Relaxed structures: BaHf0.25Ti0.75O3/PbSnO3 on SrHfO3(001)

Each layer is strained to the substrate's lattice, and an alloy is one ordered cell. In a superlattice, the layers' middles were held while the interfaces relaxed.

Bulk PbSnO3, strained in its (001) plane, started from a⁻a⁻c⁺ tilts (PbSnO3), relaxed in r2SCAN:
{"group": "Pnma", "cell": {"a": 5.78, "b": 8.089, "c": 5.78}, "sites": [["O", "4c", 0.0038, 0.25, 0.0662], ["O", "8d", 0.2356, 0.0394, 0.7353], ["Pb", "4c", 0.0082, 0.75, 0.4874], ["Sn", "4a", 0, 0, 0]]}

Bulk PbSnO3, strained in its (001) plane, started from a⁻a⁻c⁻ tilts (PbSnO3), relaxed in r2SCAN:
{"group": "C2/c", "cell": {"a": 9.935, "b": 5.78, "c": 5.78, "beta": 125.57}, "sites": [["O", "4e", 0, 0.1833, 0.25], ["O", "8f", 0.2089, 0.4999, 0.2087], ["Pb", "4e", 0, 0.265, 0.75], ["Sn", "4d", 0.25, 0.25, 0.5]]}

A superlattice of the two layers (11 Ba, 3 Hf, 72 O, 13 Pb, 13 Sn and 8 Ti atoms), relaxed in r2SCAN:
120
Lattice="5.78 0 0 0 5.78 0 0.0003 0.0001 48.3464" pbc="T T T"
Sn 2.902 2.908 0.005
O 4.343 1.468 0.118
O 4.335 4.335 0.102
O 0.028 0.004 2.082
Ba 2.935 0.007 2.073
Ba 0.032 2.898 2.074
O 2.788 2.899 2.103
Ti 0.174 0.005 4.023
O 4.266 1.499 4.018
Ti 3.041 2.895 4.043
O 4.266 4.29 4.02
O 1.384 1.405 4.059
O 1.385 4.385 4.061
Ba 2.927 0.003 6.008
O 5.727 0.003 5.964
Ba 0.034 2.892 6.009
O 2.873 2.892 6.026
Hf 0 0 8.021
O 1.484 1.484 8.021
O 4.296 1.484 8.021
Ti 2.89 2.89 8.021
O 1.484 4.296 8.021
O 4.296 4.296 8.021
O 2.89 2.89 10.05
O 0 0 10.096
Ba 2.89 0 10.068
Ba 0 2.89 10.068
Ti 0 0 12.032
O 1.447 1.447 12.032
O 4.334 1.447 12.032
Ti 2.89 2.89 12.032
O 1.447 4.333 12.032
O 4.334 4.334 12.032
O 0 0 13.968
Ba 2.89 0 13.996
Ba 0 2.89 13.996
O 2.89 2.89 14.014
O 1.483 1.48 16.036
O 4.297 1.485 16.045
Ti 2.896 2.891 16.03
O 1.485 4.298 16.031
O 4.298 4.291 16.04
Hf 0.009 5.779 16.042
Ba 2.927 0.003 18.07
Ba 0.038 2.887 18.058
O 2.849 2.895 18.05
O 5.762 5.766 18.118
O 4.263 1.485 19.995
Ti 3.051 2.908 20.019
O 4.254 4.286 20.019
Ti 0.177 0 20.058
O 1.373 1.391 20.055
O 1.371 4.363 20.072
O 5.558 0.014 21.993
Pb 3.07 0.15 21.973
O 2.946 2.768 21.99
Ba 0.049 2.918 21.996
O 1.649 4.526 23.855
O 1.265 1.614 24.013
O 4.144 1.24 24.144
Sn 2.877 2.882 24.055
Sn 0.027 5.778 24.061
O 4.528 4.136 24.203
Pb 2.837 5.638 26.035
Pb 5.777 2.951 26.099
O 2.596 3.06 26.096
O 0.32 5.612 26.099
O 4.179 1.289 27.836
O 4.514 4.161 27.9
Sn 5.756 0.012 28.126
Sn 2.913 2.878 28.128
O 1.298 1.592 28.345
O 1.599 4.483 28.396
Pb 2.823 0.052 30.135
Pb 0.054 2.968 30.124
O 5.411 5.75 30.15
O 3.265 2.857 30.151
O 1.36 1.529 31.85
O 1.53 4.419 31.85
Sn 0 0 32.169
Sn 2.89 2.89 32.169
O 4.25 1.362 32.488
O 4.42 4.252 32.488
O 0.383 0.022 34.191
Pb 5.707 2.843 34.191
O 2.508 2.912 34.191
Pb 2.963 5.733 34.191
O 4.25 1.362 35.894
O 4.42 4.252 35.894
Sn 0 0 36.213
Sn 2.89 2.89 36.213
O 1.36 1.529 36.533
O 1.53 4.419 36.533
Pb 2.817 0.048 38.236
Pb 0.073 2.938 38.236
O 3.273 2.868 38.236
O 5.398 5.758 38.236
O 1.346 1.537 39.952
O 1.544 4.428 39.951
Sn 2.902 2.886 40.243
Sn 5.768 5.772 40.241
O 4.227 1.335 40.553
O 4.446 4.223 40.555
O 0.365 0.036 42.258
Pb 5.751 2.805 42.262
O 2.526 2.904 42.259
Pb 2.912 5.721 42.261
O 4.109 1.214 44.061
O 4.571 4.091 44.087
Sn 2.869 2.895 44.275
Sn 0.018 5.775 44.269
O 1.228 1.655 44.52
O 1.677 4.555 44.513
Pb 2.927 0.153 46.305
O 3.214 2.773 46.285
Pb 5.718 2.99 46.308
O 5.499 5.74 46.272
O 1.474 1.448 48.248
O 1.453 4.332 48.25
Hf 5.777 0.015 48.329
